Relaxed structures from a DFT study of SiHN(C(CH3)(NCH3))(CH3) adsorbed on Sc/Si-terminated ScSi(010) (axes c < a < b)

They can include metastable forms and reference structures, such as a clean host or a free molecule. Learned potentials proposed many of the starting structures, and made any amorphous part.

A slab (C4H10N2Sc32Si33), relaxed in rev-vdW-DF2 with the first 32 atoms held:
81
Lattice="10.8048 0 0 -0.896 10.7675 0 0 0 25" pbc="T T F"
Sc 0.619 0.673 6
Sc 6.022 0.673 6
Sc 3.096 3.365 6
Sc 8.499 3.365 6
Sc 0.171 6.057 6
Sc 5.574 6.057 6
Sc 2.648 8.749 6
Sc 8.051 8.749 6
Si 3.321 0.673 6.562
Si 8.723 0.673 6.562
Si 0.395 3.365 6.562
Si 5.798 3.365 6.562
Si 2.873 6.057 6.562
Si 8.275 6.057 6.562
Si -0.053 8.749 6.562
Si 5.35 8.749 6.562
Si 4.559 2.019 8.182
Si 9.961 2.019 8.182
Si 1.634 4.711 8.182
Si 7.036 4.711 8.182
Si 4.111 7.403 8.182
Si 9.514 7.403 8.182
Si 1.186 10.095 8.182
Si 6.588 10.095 8.182
Sc 1.858 2.019 8.744
Sc 7.26 2.019 8.744
Sc 4.335 4.711 8.744
Sc 9.738 4.711 8.744
Sc 1.41 7.403 8.744
Sc 6.812 7.403 8.744
Sc 3.887 10.095 8.744
Sc 9.289 10.095 8.744
Sc 9.969 2.016 10.936
Sc 1.64 4.689 10.946
Sc 7.028 4.719 10.94
Sc 4.116 7.388 10.934
Sc 9.486 7.397 10.931
Sc 1.187 10.099 10.929
Sc 6.606 10.102 10.938
Sc 4.555 2.033 10.957
Si 1.871 2.013 11.526
Si 7.256 2.021 11.496
Si 4.327 4.716 11.53
Si 9.739 4.71 11.485
Si 1.373 7.369 11.455
Si 6.798 7.409 11.512
Si 3.925 10.134 11.469
Si 9.294 10.092 11.496
Si 2.649 8.741 12.906
Si 0.165 6.038 13.139
Si 8.052 8.751 13.146
Si 0.628 0.667 13.157
Si 6.032 0.685 13.165
Si 3.095 3.374 13.213
Si 8.501 3.367 13.154
Si 5.581 6.053 13.16
Sc 8.732 0.683 13.565
Sc 0.384 3.359 13.574
Sc 5.811 3.369 13.588
Sc 8.284 6.054 13.574
Sc -0.023 8.738 13.606
Sc 3.33 0.595 13.683
Sc 2.871 6.15 13.704
Sc 5.317 8.758 13.704
Si 2.264 8.995 15.222
H 0.812 8.356 15.458
N 3.039 7.251 15.868
N 5.145 8.202 15.867
H 1.175 6.283 15.968
H 6.892 9.353 15.969
C 4.278 7.431 16.474
C 2.082 6.379 16.584
C 6.352 8.616 16.583
H 2.502 5.372 16.737
H 7.054 7.779 16.747
H 1.775 6.791 17.561
H 6.119 9.089 17.552
C 4.512 6.845 17.837
H 4.248 5.78 17.864
H 5.556 6.944 18.146
H 3.879 7.354 18.587

A slab (C4H10N2Sc32Si33), relaxed in rev-vdW-DF2 with the first 32 atoms held:
81
Lattice="10.8048 0 0 -0.896 10.7675 0 0 0 25" pbc="T T F"
Sc 0.619 0.673 6
Sc 6.022 0.673 6
Sc 3.096 3.365 6
Sc 8.499 3.365 6
Sc 0.171 6.057 6
Sc 5.574 6.057 6
Sc 2.648 8.749 6
Sc 8.051 8.749 6
Si 3.321 0.673 6.562
Si 8.723 0.673 6.562
Si 0.395 3.365 6.562
Si 5.798 3.365 6.562
Si 2.873 6.057 6.562
Si 8.275 6.057 6.562
Si -0.053 8.749 6.562
Si 5.35 8.749 6.562
Si 4.559 2.019 8.182
Si 9.961 2.019 8.182
Si 1.634 4.711 8.182
Si 7.036 4.711 8.182
Si 4.111 7.403 8.182
Si 9.514 7.403 8.182
Si 1.186 10.095 8.182
Si 6.588 10.095 8.182
Sc 1.858 2.019 8.744
Sc 7.26 2.019 8.744
Sc 4.335 4.711 8.744
Sc 9.738 4.711 8.744
Sc 1.41 7.403 8.744
Sc 6.812 7.403 8.744
Sc 3.887 10.095 8.744
Sc 9.289 10.095 8.744
Sc 4.544 2.026 10.944
Sc 9.953 1.994 10.936
Sc 1.641 4.716 10.943
Sc 7.011 4.703 10.945
Sc 9.503 7.402 10.924
Sc 1.194 10.123 10.939
Sc 6.592 10.075 10.94
Sc 4.134 7.402 10.958
Si 1.445 7.446 11.434
Si 1.844 2.037 11.516
Si 7.251 2.011 11.479
Si 4.326 4.72 11.537
Si 9.695 4.662 11.46
Si 6.821 7.381 11.53
Si 3.89 10.092 11.497
Si 9.293 10.086 11.506
Si 0.161 6.07 12.887
Si 8.474 3.346 13.127
Si 0.614 0.689 13.153
Si 6.021 0.669 13.155
Si 3.078 3.367 13.178
Si 5.597 6.047 13.213
Si 8.059 8.729 13.162
Si 2.666 8.754 13.157
Sc 3.324 0.665 13.576
Sc 8.709 0.664 13.569
Sc 5.795 3.345 13.586
Sc -0.023 8.733 13.591
Sc 5.352 8.755 13.588
Sc 0.358 3.436 13.728
Sc 8.39 6.013 13.713
Sc 2.807 6.066 13.674
Si 0.454 6.392 15.19
H -0.182 7.835 15.428
N 10.506 3.571 15.889
N 9.521 5.67 15.9
H 0.869 1.836 16.027
H 8.541 7.53 16.032
C 9.701 4.422 16.477
C 0.077 2.344 16.597
H 10.042 1.628 16.679
C 8.687 6.631 16.652
H 7.695 6.211 16.878
H 0.467 2.549 17.609
H 7.903 4.223 17.63
H 9.159 6.963 17.595
C 8.992 4.126 17.768
H 9.195 3.113 18.125
H 9.28 4.84 18.556

A slab (C4H10N2Sc32Si33), relaxed in rev-vdW-DF2 with the first 32 atoms held:
81
Lattice="10.8048 0 0 -0.896 10.7675 0 0 0 25" pbc="T T F"
Sc 0.619 0.673 6
Sc 6.022 0.673 6
Sc 3.096 3.365 6
Sc 8.499 3.365 6
Sc 0.171 6.057 6
Sc 5.574 6.057 6
Sc 2.648 8.749 6
Sc 8.051 8.749 6
Si 3.321 0.673 6.562
Si 8.723 0.673 6.562
Si 0.395 3.365 6.562
Si 5.798 3.365 6.562
Si 2.873 6.057 6.562
Si 8.275 6.057 6.562
Si -0.053 8.749 6.562
Si 5.35 8.749 6.562
Si 4.559 2.019 8.182
Si 9.961 2.019 8.182
Si 1.634 4.711 8.182
Si 7.036 4.711 8.182
Si 4.111 7.403 8.182
Si 9.514 7.403 8.182
Si 1.186 10.095 8.182
Si 6.588 10.095 8.182
Sc 1.858 2.019 8.744
Sc 7.26 2.019 8.744
Sc 4.335 4.711 8.744
Sc 9.738 4.711 8.744
Sc 1.41 7.403 8.744
Sc 6.812 7.403 8.744
Sc 3.887 10.095 8.744
Sc 9.289 10.095 8.744
Sc 4.556 2.03 10.947
Sc 9.967 2.018 10.937
Sc 7.039 4.704 10.921
Sc 4.11 7.39 10.938
Sc 9.494 7.395 10.923
Sc 1.177 10.11 10.928
Sc 6.591 10.094 10.947
Sc 1.641 4.702 10.955
Si 1.866 2.029 11.532
Si 7.259 2.008 11.504
Si 4.329 4.707 11.506
Si 9.751 4.71 11.501
Si 1.375 7.371 11.475
Si 6.81 7.403 11.492
Si 3.913 10.136 11.484
Si 9.276 10.097 11.493
Si 2.614 8.774 12.921
Si 5.608 6.02 13.063
Si 8.016 8.744 13.141
Si 0.611 0.679 13.154
Si 6.028 0.664 13.16
Si 3.1 3.417 13.204
Si 8.509 3.357 13.159
Si 0.189 6.045 13.162
Sc 8.721 0.666 13.593
Sc 0.393 3.367 13.602
Sc 5.817 3.36 13.581
Sc 8.284 6.05 13.569
Sc -0.094 8.744 13.581
Sc 3.321 0.655 13.684
Sc 2.998 6.297 13.92
Sc 5.235 8.628 13.85
Si 2.204 9.093 15.28
H 0.676 8.636 15.445
C 4.208 7.333 15.695
N 4.918 8.562 15.823
N 2.733 7.422 15.866
H 4.304 5.178 16.147
H 5.856 6.045 16.185
C 4.789 6.135 16.434
H 0.996 6.989 16.975
C 2.086 6.917 17.094
C 5.13 9.121 17.142
H 5.658 10.083 17.051
H 2.337 5.859 17.258
H 4.693 6.214 17.533
H 4.177 9.32 17.674
H 5.741 8.459 17.787
H 2.381 7.486 17.993

A slab (C4H10N2Sc32Si33), relaxed in rev-vdW-DF2 with the first 32 atoms held:
81
Lattice="10.8048 0 0 -0.896 10.7675 0 0 0 25" pbc="T T F"
Sc 0.619 0.673 6
Sc 6.022 0.673 6
Sc 3.096 3.365 6
Sc 8.499 3.365 6
Sc 0.171 6.057 6
Sc 5.574 6.057 6
Sc 2.648 8.749 6
Sc 8.051 8.749 6
Si 3.321 0.673 6.562
Si 8.723 0.673 6.562
Si 0.395 3.365 6.562
Si 5.798 3.365 6.562
Si 2.873 6.057 6.562
Si 8.275 6.057 6.562
Si -0.053 8.749 6.562
Si 5.35 8.749 6.562
Si 4.559 2.019 8.182
Si 9.961 2.019 8.182
Si 1.634 4.711 8.182
Si 7.036 4.711 8.182
Si 4.111 7.403 8.182
Si 9.514 7.403 8.182
Si 1.186 10.095 8.182
Si 6.588 10.095 8.182
Sc 1.858 2.019 8.744
Sc 7.26 2.019 8.744
Sc 4.335 4.711 8.744
Sc 9.738 4.711 8.744
Sc 1.41 7.403 8.744
Sc 6.812 7.403 8.744
Sc 3.887 10.095 8.744
Sc 9.289 10.095 8.744
Sc 4.55 2.017 10.926
Sc 1.635 4.704 10.935
Sc 7.038 4.736 10.937
Sc 4.105 7.381 10.933
Sc 9.508 7.408 10.941
Sc 6.601 10.093 10.934
Sc 9.977 2.013 10.958
Sc 1.166 10.096 10.954
Si 1.863 2.005 11.523
Si 7.286 2.059 11.457
Si 4.333 4.704 11.494
Si 9.736 4.705 11.493
Si 1.406 7.405 11.489
Si 6.808 7.418 11.502
Si 3.843 10.052 11.468
Si 9.282 10.102 11.533
Si 6.019 0.667 12.898
Si 5.572 6.07 13.139
Si 0.619 0.67 13.215
Si 3.1 3.357 13.155
Si 8.513 3.37 13.159
Si 0.17 6.053 13.153
Si 2.639 8.736 13.163
Si 8.056 8.739 13.159
Sc 0.401 3.373 13.576
Sc 5.813 3.377 13.59
Sc 2.862 6.047 13.56
Sc 8.276 6.051 13.572
Sc -0.051 8.731 13.589
Sc 3.402 0.665 13.684
Sc 8.63 0.655 13.703
Sc 5.343 8.772 13.681
Si 5.948 1.304 15.191
H 4.843 0.254 15.589
N 7.523 0.36 15.899
H 4.8 7.112 15.905
N 5.756 8.975 15.889
H 8.533 2.2 15.953
C 6.399 9.91 16.537
C 8.422 1.308 16.594
C 5.353 7.761 16.6
H 9.418 0.862 16.752
H 6.217 7.17 16.953
H 4.692 7.983 17.455
H 8.022 1.662 17.56
C 6.834 9.774 17.971
H 7.92 9.92 18.068
H 6.586 8.794 18.385
H 6.351 10.547 18.591

A slab (C4H10N2Sc32Si33), relaxed in rev-vdW-DF2 with the first 32 atoms held:
81
Lattice="10.8048 0 0 -0.896 10.7675 0 0 0 25" pbc="T T F"
Sc 0.619 0.673 6
Sc 6.022 0.673 6
Sc 3.096 3.365 6
Sc 8.499 3.365 6
Sc 0.171 6.057 6
Sc 5.574 6.057 6
Sc 2.648 8.749 6
Sc 8.051 8.749 6
Si 3.321 0.673 6.562
Si 8.723 0.673 6.562
Si 0.395 3.365 6.562
Si 5.798 3.365 6.562
Si 2.873 6.057 6.562
Si 8.275 6.057 6.562
Si -0.053 8.749 6.562
Si 5.35 8.749 6.562
Si 4.559 2.019 8.182
Si 9.961 2.019 8.182
Si 1.634 4.711 8.182
Si 7.036 4.711 8.182
Si 4.111 7.403 8.182
Si 9.514 7.403 8.182
Si 1.186 10.095 8.182
Si 6.588 10.095 8.182
Sc 1.858 2.019 8.744
Sc 7.26 2.019 8.744
Sc 4.335 4.711 8.744
Sc 9.738 4.711 8.744
Sc 1.41 7.403 8.744
Sc 6.812 7.403 8.744
Sc 3.887 10.095 8.744
Sc 9.289 10.095 8.744
Sc 9.972 2.02 10.924
Sc 1.659 4.719 10.945
Sc 7.029 4.706 10.943
Sc 4.126 7.396 10.944
Sc 9.522 7.428 10.936
Sc 1.182 10.114 10.941
Sc 6.58 10.066 10.939
Sc 4.536 2.02 10.958
Si 7.225 1.976 11.434
Si 1.849 2.041 11.53
Si 4.344 4.702 11.537
Si 9.78 4.76 11.46
Si 1.419 7.411 11.479
Si 6.826 7.385 11.515
Si 3.884 10.097 11.497
Si 9.286 10.104 11.506
Si 8.509 3.352 12.886
Si 0.196 6.076 13.127
Si 0.611 0.693 13.163
Si 6.004 0.668 13.157
Si 3.074 3.375 13.213
Si 5.591 6.055 13.178
Si 8.056 8.733 13.152
Si 2.649 8.753 13.155
Sc 3.318 0.667 13.588
Sc 8.693 0.689 13.591
Sc 2.875 6.077 13.586
Sc -0.039 8.758 13.569
Sc 5.346 8.757 13.575
Sc 0.28 3.41 13.714
Sc 5.864 3.356 13.675
Sc 8.311 5.987 13.726
Si 8.217 3.029 15.19
H 8.855 1.587 15.428
N 9.953 3.756 15.9
N 8.961 5.852 15.888
H 0.133 1.899 16.032
H 7.784 7.58 16.024
C 9.767 5.004 16.478
C 8.575 7.074 16.597
C -0.014 2.799 16.652
H 9.41 7.795 16.686
H 0.977 3.222 16.876
H 10.322 2.468 17.596
H 0.753 5.201 17.643
H 8.18 6.865 17.605
C -0.336 5.301 17.773
H 10.266 6.315 18.126
H 10.173 4.59 18.561
